Relaxed structures: Pna21 ZnCl2(010) on F-43m ZnS(110)

3 cells of ZnCl2(010) on 6 of ZnS(110), with [100] along [1-1-2]; the film is strained by +3.3% and +2.4% in the plane and −2.2% along its normal. The learned potential PET-MAD placed the film on the substrate, for up to three pairs of terminations. DFT then relaxed up to 6 Å on each side of the interface, with the rest of the substrate held and the rest of the film rigid, and the same atoms of each slab alone.

The interface (60 Cl, 60 S and 90 Zn atoms), relaxed in r2SCAN+rVV10:
210
Lattice="3.7975 5.3705 0 -15.19 10.7409 0 0 0 50.4" pbc="T T F"
S -3.799 4.121 7.017
S -0.002 4.121 7.017
S -11.394 9.491 7.017
S -7.597 9.491 7.017
S -3.799 9.491 7.017
S -11.394 14.861 7.017
Zn -1.902 3.068 7.582
Zn 1.896 3.067 7.582
Zn -9.497 8.438 7.582
Zn -5.699 8.438 7.582
Zn -1.902 8.438 7.582
Zn -9.497 13.809 7.582
Zn -3.796 5.366 8.957
Zn 0.002 5.366 8.957
Zn -11.391 10.737 8.957
Zn -7.593 10.737 8.957
Zn -3.796 10.737 8.957
Zn -11.391 16.107 8.957
S -1.898 1.343 9.059
S -9.493 6.714 9.059
S -5.695 6.714 9.059
S -1.898 6.714 9.059
S -13.29 12.084 9.059
S -9.493 12.084 9.059
S -3.796 4.047 10.916
S 0.001 4.047 10.916
S -11.391 9.418 10.916
S -7.594 9.418 10.916
S -3.796 9.418 10.916
S -11.391 14.788 10.916
Zn -1.898 2.696 10.965
Zn 1.9 2.696 10.965
Zn -9.493 8.066 10.965
Zn -5.695 8.066 10.965
Zn -1.898 8.066 10.965
Zn -9.493 13.437 10.965
Zn 0 0 12.835
S -1.899 1.343 12.835
Zn -7.595 5.37 12.835
Zn -3.798 5.371 12.835
Zn 0 5.37 12.835
S -9.494 6.713 12.835
S -5.696 6.713 12.835
S -1.899 6.713 12.835
Zn -11.393 10.741 12.835
Zn -7.595 10.741 12.835
S -13.291 12.084 12.835
S -9.494 12.084 12.835
Zn -1.899 2.685 14.734
Zn 1.899 2.685 14.734
S -3.798 4.028 14.734
S 0 4.028 14.734
Zn -9.494 8.056 14.734
Zn -5.696 8.056 14.734
Zn -1.899 8.056 14.734
S -11.393 9.398 14.734
S -7.595 9.398 14.734
S -3.798 9.398 14.734
Zn -9.494 13.426 14.734
S -11.393 14.769 14.734
Zn 0 0 16.633
S -1.899 1.343 16.633
Zn -7.595 5.37 16.633
Zn -3.798 5.371 16.633
Zn 0 5.37 16.633
S -9.494 6.713 16.633
S -5.696 6.713 16.633
S -1.899 6.713 16.633
Zn -11.393 10.741 16.633
Zn -7.595 10.741 16.633
S -13.291 12.084 16.633
S -9.494 12.084 16.633
Zn -1.899 2.685 18.532
Zn 1.899 2.685 18.532
S -3.798 4.028 18.532
S 0 4.028 18.532
Zn -9.494 8.056 18.532
Zn -5.696 8.056 18.532
Zn -1.899 8.056 18.532
S -11.393 9.398 18.532
S -7.595 9.398 18.532
S -3.798 9.398 18.532
Zn -9.494 13.426 18.532
S -11.393 14.769 18.532
Zn 0.032 0.051 20.385
S -1.899 1.348 20.424
Zn -3.806 5.351 20.441
Zn -0.015 5.387 20.408
S -5.735 6.654 20.407
S -1.916 6.71 20.436
Zn -7.586 10.72 20.439
Zn -3.851 10.702 20.44
Zn -11.364 10.762 20.424
S -13.255 12.123 20.438
S -9.462 12.107 20.433
S -5.715 12.093 20.473
Zn -9.437 13.556 22.245
Zn -1.91 2.716 22.3
S -3.831 3.997 22.336
S -0.001 4.042 22.31
Zn -5.784 7.939 22.329
S -3.864 9.241 22.28
S -7.63 9.338 22.317
Zn -13.241 13.487 22.346
S -11.347 14.858 22.29
Zn -1.904 7.949 22.425
S -11.321 9.492 22.391
Zn -9.519 7.965 22.48
Zn -0.096 5.537 24.041
Zn -4.024 10.709 23.983
Zn -14.994 10.979 24.047
Zn -11.411 11.135 24.029
Zn -7.546 10.748 24.138
S -1.884 1.34 24.204
Zn -3.697 5.374 24.198
S -5.804 6.459 24.17
S -9.375 12.242 24.171
S -13.243 12.382 24.322
S -1.929 6.781 24.389
S -5.742 12.067 24.409
Zn -9.332 13.795 25.838
Cl -7.908 9.254 25.923
Zn -6.326 7.663 26.006
Cl -11.096 15.146 26.035
Zn -2.031 2.653 26.05
Cl -4.292 8.944 26.109
Cl -0.047 4.024 26.158
Cl -3.773 4.067 26.166
Cl -11.242 9.969 26.24
Cl -8.929 12.73 27.777
Cl -6.634 6.247 27.869
Cl -1.902 1.356 27.959
Zn -10.824 11.486 27.976
Zn 0.1 5.347 28.066
Cl -1.778 6.608 28.13
Cl -12.448 13.068 28.058
Zn -4.381 9.949 28.167
Cl -6.544 10.62 28.537
Cl -4.41 8.242 29.731
Cl 0.147 4.055 29.942
Zn -3.06 6.402 29.996
Zn -8.053 9.775 30.028
Cl -10.218 10.597 29.962
Cl -3.951 4.298 30.093
Zn -13.303 13.32 30.143
Cl -13.99 11.127 30.166
Cl -8.636 7.593 30.294
Cl -1.878 1.396 31.957
Cl -6.942 4.976 31.957
Zn 3.742 5.389 31.967
Cl -1.941 6.784 31.958
Cl -12.005 8.556 31.957
Zn -1.321 8.969 31.967
Cl -7.005 10.364 31.958
Zn -6.385 12.55 31.967
Cl -12.068 13.944 31.958
Zn -1.951 2.703 33.818
Cl -3.856 3.965 33.825
Cl -0.094 4.02 33.825
Zn -7.015 6.284 33.818
Cl -8.919 7.545 33.825
Cl -5.157 7.601 33.825
Zn -12.078 9.864 33.818
Cl -13.982 11.126 33.825
Cl -10.22 11.181 33.825
Zn -0.049 5.386 35.648
Cl -1.956 6.645 35.644
Cl 1.806 6.707 35.642
Zn -5.112 8.966 35.648
Cl -7.019 10.225 35.644
Cl -3.257 10.287 35.642
Zn -10.176 12.547 35.648
Cl -12.083 13.805 35.644
Cl -8.321 13.867 35.642
Zn 1.846 2.7 37.502
Cl -3.842 4.095 37.51
Cl 0.022 4.079 37.51
Zn -3.218 6.281 37.502
Cl -8.906 7.676 37.51
Cl -5.041 7.659 37.51
Zn -8.281 9.861 37.502
Cl -10.104 11.239 37.51
Cl -13.969 11.256 37.51
Cl -1.881 1.415 39.303
Cl -6.944 4.996 39.303
Zn 3.729 5.406 39.329
Cl -1.939 6.79 39.33
Cl -12.007 8.576 39.303
Zn -1.335 8.986 39.329
Cl -7.002 10.37 39.33
Zn -6.398 12.567 39.329
Cl -12.065 13.95 39.33
Zn -1.971 2.707 41.19
Cl -3.893 3.94 41.204
Zn -7.034 6.287 41.19
Cl -8.956 7.52 41.204
Zn -12.098 9.867 41.19
Cl -14.019 11.101 41.204
Cl -0.083 3.933 41.312
Cl -5.147 7.513 41.312
Cl -10.21 11.094 41.312
Zn -0.378 5.767 42.607
Zn -5.441 9.348 42.607
Zn -10.505 12.928 42.607
Cl 1.666 6.624 42.945
Cl -3.397 10.205 42.945
Cl -8.46 13.785 42.945
Cl -2.226 6.437 43.36
Cl -7.289 10.018 43.36
Cl -12.353 13.598 43.36

The strained slab of Pna21 ZnCl2(010) alone (60 Cl and 30 Zn atoms), relaxed in r2SCAN+rVV10:
90
Lattice="3.7975 5.3705 0 -15.19 10.7409 0 0 0 30.72" pbc="T T F"
Cl -4.118 3.734 6.716
Cl -9.181 7.34 6.728
Cl -14.247 10.899 6.722
Cl -0.235 3.932 7.17
Cl -5.298 7.508 7.173
Cl -10.364 11.098 7.169
Zn -2.284 3.077 7.502
Zn -7.35 6.657 7.503
Zn -12.411 10.24 7.506
Cl 1.815 6.623 8.805
Cl -3.251 10.199 8.799
Cl -8.312 13.784 8.806
Zn -0.069 5.388 8.922
Cl -1.993 6.62 8.902
Zn -5.134 8.965 8.924
Cl -7.054 10.203 8.904
Zn -10.196 12.551 8.923
Cl -12.121 13.782 8.903
Zn 1.833 2.72 10.781
Cl -3.837 4.102 10.785
Cl 0.02 4.098 10.814
Zn -3.229 6.299 10.78
Cl -8.9 7.683 10.786
Cl -5.043 7.675 10.813
Zn -8.292 9.88 10.779
Cl -13.963 11.263 10.786
Cl -10.104 11.257 10.81
Cl -1.876 1.395 12.601
Cl -6.94 4.976 12.601
Zn 3.744 5.388 12.611
Cl -1.94 6.783 12.602
Cl -12.003 8.556 12.601
Zn -1.319 8.969 12.611
Cl -7.003 10.363 12.602
Zn -6.383 12.549 12.611
Cl -12.066 13.944 12.602
Zn -1.949 2.703 14.462
Cl -3.854 3.965 14.47
Cl -0.092 4.02 14.47
Zn -7.013 6.283 14.462
Cl -8.917 7.545 14.47
Cl -5.155 7.6 14.47
Zn -12.076 9.864 14.462
Cl -13.98 11.125 14.47
Cl -10.219 11.181 14.47
Zn -0.047 5.386 16.292
Cl -1.954 6.644 16.288
Cl 1.808 6.706 16.286
Zn -5.111 8.966 16.292
Cl -7.018 10.224 16.288
Cl -3.256 10.286 16.286
Zn -10.174 12.546 16.292
Cl -12.081 13.805 16.288
Cl -8.319 13.867 16.286
Zn 1.848 2.7 18.146
Zn -3.216 6.28 18.146
Zn -8.279 9.861 18.146
Cl -3.84 4.095 18.154
Cl 0.024 4.078 18.154
Cl -8.904 7.675 18.154
Cl -5.039 7.659 18.154
Cl -10.102 11.239 18.154
Cl -13.967 11.256 18.154
Cl -1.879 1.415 19.947
Cl -6.942 4.995 19.947
Cl -12.006 8.576 19.947
Zn 3.731 5.406 19.973
Cl -1.937 6.789 19.974
Zn -1.333 8.986 19.973
Cl -7 10.369 19.974
Zn -6.396 12.566 19.973
Cl -12.063 13.95 19.974
Zn -1.969 2.706 21.834
Cl -3.891 3.939 21.848
Zn -7.032 6.286 21.834
Cl -8.954 7.52 21.848
Zn -12.096 9.867 21.834
Cl -14.018 11.1 21.848
Cl -0.081 3.933 21.956
Cl -5.145 7.513 21.956
Cl -10.208 11.093 21.956
Zn -0.376 5.767 23.252
Zn -5.439 9.347 23.252
Zn -10.503 12.927 23.252
Cl 1.668 6.624 23.589
Cl -3.395 10.204 23.589
Cl -8.459 13.785 23.589
Cl -2.224 6.437 24.004
Cl -7.287 10.017 24.004
Cl -12.351 13.598 24.004

The interface (60 Cl, 60 S and 90 Zn atoms), relaxed in r2SCAN+rVV10:
210
Lattice="3.7975 5.3705 0 -15.19 10.7409 0 0 0 50.4" pbc="T T F"
S -3.799 4.121 7.053
S -0.002 4.121 7.053
S -11.394 9.491 7.053
S -7.597 9.491 7.053
S -3.799 9.491 7.053
S -11.394 14.861 7.053
Zn -1.902 3.068 7.618
Zn 1.896 3.067 7.618
Zn -9.497 8.438 7.618
Zn -5.699 8.438 7.618
Zn -1.902 8.438 7.618
Zn -9.497 13.809 7.618
Zn -3.796 5.366 8.993
Zn 0.002 5.366 8.993
Zn -11.391 10.737 8.993
Zn -7.593 10.737 8.993
Zn -3.796 10.737 8.993
Zn -11.391 16.107 8.993
S -1.898 1.343 9.095
S -9.493 6.714 9.095
S -5.695 6.714 9.095
S -1.898 6.714 9.095
S -13.29 12.084 9.095
S -9.493 12.084 9.095
Zn -1.898 2.696 11.001
Zn 1.9 2.696 11.001
S -3.796 4.047 10.952
S 0.001 4.047 10.952
Zn -9.493 8.066 11.001
Zn -5.695 8.066 11.001
Zn -1.898 8.066 11.001
S -11.391 9.418 10.952
S -7.594 9.418 10.952
S -3.796 9.418 10.952
Zn -9.493 13.437 11.001
S -11.391 14.788 10.952
Zn 0 0 12.872
S -1.899 1.343 12.872
Zn -7.595 5.37 12.872
Zn -3.798 5.371 12.872
Zn 0 5.37 12.872
S -9.494 6.713 12.872
S -5.696 6.713 12.872
S -1.899 6.713 12.872
Zn -11.393 10.741 12.872
Zn -7.595 10.741 12.872
S -13.291 12.084 12.872
S -9.494 12.084 12.872
Zn -1.899 2.685 14.77
Zn 1.899 2.685 14.77
S -3.798 4.028 14.77
S 0 4.028 14.77
Zn -9.494 8.056 14.77
Zn -5.696 8.056 14.77
Zn -1.899 8.056 14.77
S -11.393 9.398 14.77
S -7.595 9.398 14.77
S -3.798 9.398 14.77
Zn -9.494 13.426 14.77
S -11.393 14.769 14.77
Zn 0 0 16.669
S -1.899 1.343 16.669
Zn -7.595 5.37 16.669
Zn -3.798 5.371 16.669
Zn 0 5.37 16.669
S -9.494 6.713 16.669
S -5.696 6.713 16.669
S -1.899 6.713 16.669
Zn -11.393 10.741 16.669
Zn -7.595 10.741 16.669
S -13.291 12.084 16.669
S -9.494 12.084 16.669
Zn -1.899 2.685 18.568
Zn 1.899 2.685 18.568
S -3.798 4.028 18.568
S 0 4.028 18.568
Zn -9.494 8.056 18.568
Zn -5.696 8.056 18.568
Zn -1.899 8.056 18.568
S -11.393 9.398 18.568
S -7.595 9.398 18.568
S -3.798 9.398 18.568
Zn -9.494 13.426 18.568
S -11.393 14.769 18.568
Zn -11.362 10.802 20.416
Zn -7.566 10.796 20.424
Zn -0.018 0.016 20.456
Zn -3.844 5.312 20.499
Zn -0.007 5.346 20.477
S -5.71 6.71 20.494
S -1.941 6.652 20.458
S 1.879 6.711 20.471
S -9.448 6.751 20.486
Zn -3.787 10.717 20.46
S -13.291 12.093 20.465
S -9.462 12.139 20.476
S -3.869 3.865 22.334
Zn -9.414 8.231 22.289
S -11.336 9.492 22.328
S -0.019 3.973 22.366
Zn -1.953 7.891 22.42
S -3.825 9.3 22.355
S -7.505 9.526 22.358
Zn -13.269 13.442 22.363
Zn -9.461 13.517 22.381
S -11.396 14.814 22.37
Zn -1.908 2.573 22.469
Zn -5.744 7.982 22.474
Zn -7.585 5.627 23.811
Zn -11.155 11.032 24.017
Zn 0.077 5.468 24.115
Zn -7.614 11.104 24.074
Zn -0.097 0.081 24.244
Zn -4.071 5.165 24.202
S -9.38 6.949 24.248
S -2.054 6.408 24.256
S -13.238 12.036 24.254
S -1.926 1.413 24.433
S -5.747 6.696 24.385
S -9.412 12.409 24.352
Zn -8.772 8.318 25.976
Cl -7.157 9.892 25.963
Cl -4.366 3.723 26.096
Cl 0.237 3.909 26.13
Cl -10.699 9.773 26.13
Zn -12.956 13.334 26.088
Cl -11.337 14.884 26.204
Zn -2.197 7.494 26.256
Cl -4.287 8.338 26.824
Cl -2.277 5.802 27.898
Cl -8.1 7.614 28.036
Cl -12.973 12.1 28.046
Zn -0.989 3.975 28.113
Zn -5.803 7.259 28.207
Cl -1.757 1.836 28.269
Zn -11.455 10.438 28.268
Cl -8.266 13.631 28.516
Cl -6.132 5.025 28.665
Cl 0.451 4.25 29.851
Cl -10.072 11.015 30.005
Zn 0.95 6.462 30.134
Zn -4.071 10.017 30.105
Cl -4.869 7.88 30.195
Cl -6.055 11.174 30.25
Cl -0.979 7.644 30.258
Cl -11.187 14.707 30.286
Zn -9.469 13.204 30.381
Zn -4.903 3.542 32.107
Cl -3.051 4.859 32.114
Cl 2.05 6.592 32.115
Zn -9.967 7.122 32.107
Cl -8.114 8.44 32.114
Cl -3.013 10.172 32.115
Zn -15.03 10.702 32.107
Cl -13.178 12.02 32.114
Cl -8.076 13.752 32.115
Cl 0.149 3.907 33.928
Zn -3.008 6.228 33.938
Cl -4.914 7.488 33.928
Cl -1.154 7.542 33.928
Zn -8.072 9.809 33.938
Cl -9.978 11.068 33.928
Cl -6.218 11.122 33.928
Zn -13.135 13.389 33.938
Cl -11.281 14.702 33.928
Cl -1.731 1.35 35.796
Zn -1.108 3.54 35.789
Cl -6.794 4.93 35.796
Cl -2.933 4.915 35.796
Zn -6.172 7.121 35.789
Cl -11.858 8.511 35.796
Cl -7.996 8.495 35.796
Zn -11.235 10.701 35.789
Cl -13.059 12.076 35.796
Cl 0.167 4.034 37.612
Zn 0.794 6.223 37.619
Cl -4.896 7.614 37.612
Cl -1.028 7.602 37.614
Zn -4.269 9.803 37.619
Cl -9.959 11.195 37.612
Cl -6.092 11.182 37.614
Zn -9.333 13.384 37.619
Cl -11.155 14.762 37.614
Cl 2.05 6.571 39.496
Zn -1.148 8.839 39.52
Cl -3.013 10.151 39.496
Zn -6.211 12.419 39.52
Cl -8.077 13.731 39.496
Zn -11.275 16 39.52
Cl -3.071 4.763 39.556
Cl -8.135 8.343 39.556
Cl -13.198 11.923 39.556
Cl -1.133 7.422 41.289
Cl -6.196 11.002 41.289
Cl -11.259 14.582 41.289
Cl 0.219 3.928 41.408
Zn -3.024 6.151 41.373
Cl -4.844 7.509 41.408
Zn -8.088 9.732 41.373
Cl -9.907 11.089 41.408
Zn -13.151 13.312 41.373
Zn -1.479 3.103 42.649
Zn -6.542 6.683 42.649
Zn -11.606 10.263 42.649
Cl -2.839 4.801 43.203
Cl -7.903 8.381 43.203
Cl -12.966 11.961 43.203
Cl 2.204 6.486 43.325
Cl -2.859 10.066 43.325
Cl -7.922 13.646 43.325

The strained slab of Pna21 ZnCl2(010) alone (60 Cl and 30 Zn atoms), relaxed in r2SCAN+rVV10:
90
Lattice="3.7975 5.3705 0 -15.19 10.7409 0 0 0 30.24" pbc="T T F"
Cl -0.891 7.478 6.692
Cl -5.954 11.056 6.691
Cl -11.018 14.639 6.692
Cl 0.303 3.857 6.809
Cl -4.761 7.436 6.809
Cl -9.823 11.019 6.81
Zn -2.724 6.702 7.376
Zn -7.787 10.282 7.376
Zn -12.851 13.864 7.376
Zn -1.035 3.572 8.626
Cl -2.928 4.828 8.604
Zn -6.098 7.152 8.626
Cl -7.992 8.408 8.603
Zn -11.161 10.733 8.627
Cl -13.054 11.989 8.604
Cl -1.608 1.369 8.708
Cl -6.671 4.949 8.708
Cl -11.733 8.53 8.709
Cl 0.253 4.081 10.445
Cl -4.811 7.661 10.445
Cl -9.874 11.241 10.447
Zn 0.846 6.284 10.473
Cl -1.013 7.601 10.498
Zn -4.218 9.864 10.473
Cl -6.076 11.181 10.498
Zn -9.281 13.444 10.473
Cl -11.14 14.762 10.498
Zn -4.899 3.532 12.373
Cl -3.047 4.849 12.381
Cl 2.054 6.582 12.381
Zn -9.963 7.112 12.373
Cl -8.111 8.43 12.381
Cl -3.009 10.162 12.381
Zn -15.026 10.692 12.373
Cl -13.174 12.01 12.381
Cl -8.072 13.742 12.381
Cl 0.153 3.897 14.194
Zn -3.004 6.218 14.204
Cl -4.911 7.478 14.194
Cl -1.15 7.531 14.195
Zn -8.068 9.798 14.204
Cl -9.974 11.058 14.194
Cl -6.214 11.112 14.195
Zn -13.131 13.379 14.204
Cl -11.277 14.692 14.195
Cl -1.727 1.34 16.063
Zn -1.105 3.53 16.055
Cl -6.79 4.92 16.063
Cl -2.929 4.905 16.062
Zn -6.168 7.111 16.055
Cl -11.854 8.501 16.063
Cl -7.992 8.485 16.062
Zn -11.231 10.691 16.055
Cl -13.055 12.066 16.062
Cl 0.171 4.024 17.879
Zn 0.798 6.213 17.885
Cl -4.892 7.604 17.879
Cl -1.024 7.592 17.881
Zn -4.266 9.793 17.885
Cl -9.955 11.185 17.879
Cl -6.088 11.172 17.881
Zn -9.329 13.374 17.885
Cl -11.151 14.752 17.881
Cl -3.067 4.752 19.823
Cl 2.054 6.56 19.762
Cl -8.131 8.333 19.823
Zn -1.144 8.829 19.786
Cl -3.009 10.141 19.762
Cl -13.194 11.913 19.823
Zn -6.207 12.409 19.786
Cl -8.073 13.721 19.762
Zn -11.271 15.99 19.786
Zn -3.02 6.141 21.64
Cl -1.129 7.412 21.556
Zn -8.084 9.722 21.64
Cl -6.192 10.992 21.556
Zn -13.147 13.302 21.64
Cl -11.255 14.572 21.556
Cl 0.223 3.918 21.675
Cl -4.84 7.498 21.675
Cl -9.904 11.079 21.675
Zn -1.475 3.093 22.916
Zn -6.538 6.673 22.916
Zn -11.602 10.253 22.916
Cl -2.835 4.791 23.469
Cl -7.899 8.371 23.469
Cl -12.962 11.951 23.469
Cl 2.208 6.476 23.592
Cl -2.855 10.056 23.592
Cl -7.918 13.636 23.592
